Relaxed point defects in Mo2C (Pbcn)

Each is one defect in a periodic cell, named by the atoms that it adds and removes. Nearby atoms may have rearranged, and its site needn't be the most stable one. Unless it was free, the lattice is the bulk crystal's, which may come from another functional.

Al in place of one Mo atom (AlC16Mo31), relaxed in r2SCAN:
48
Lattice="-4.7212 6.0534 5.2114 -4.7212 6.0534 -5.2114 -4.7212 -6.0534 -5.2114" pbc="T T T"
Mo -8.267 -0.752 -7.39
Mo -8.242 2.318 -7.393
C -7.087 0.752 -6.519
C -9.445 3.786 -6.497
Mo -5.906 -3.765 -5.601
Mo -5.882 -0.737 -5.627
Mo -10.65 2.293 -5.628
Mo -5.921 2.286 -5.63
Mo -10.62 5.311 -5.637
Mo -5.893 5.299 -5.645
Mo -8.291 0.739 -4.801
Mo -8.224 3.755 -4.786
C -4.693 -3.768 -3.9
C -7.072 -0.738 -3.907
C -9.452 2.283 -3.912
C -4.725 2.28 -3.904
C -11.811 5.319 -3.907
C -7.069 5.322 -3.909
Mo -5.917 -2.298 -3.013
Mo -5.884 0.729 -3.005
Mo -10.654 3.759 -3.025
Mo -5.92 3.765 -3.022
Mo -10.595 6.765 -3.02
Mo -5.845 6.784 -3.021
Mo -8.281 -0.715 -2.187
Mo -3.556 -0.732 -2.188
Mo -8.229 2.313 -2.218
Mo -3.515 2.288 -2.191
Mo -8.293 5.327 -2.193
Mo -8.236 8.345 -2.194
C -7.113 0.761 -1.291
C -2.342 0.752 -1.29
C -9.443 3.771 -1.307
C -4.731 3.753 -1.297
C -7.063 6.799 -1.324
C -9.431 9.815 -1.314
Mo -5.939 2.275 -0.428
Mo -5.879 5.307 -0.421
Al -8.359 0.684 0.399
Mo -3.565 0.738 0.413
Mo -8.248 3.781 0.419
Mo -3.518 3.773 0.421
Mo -8.277 6.801 0.415
Mo -8.234 9.818 0.415
C -4.735 2.268 1.299
C -7.08 5.316 1.308
Mo -5.917 3.766 2.185
Mo -5.88 6.792 2.192
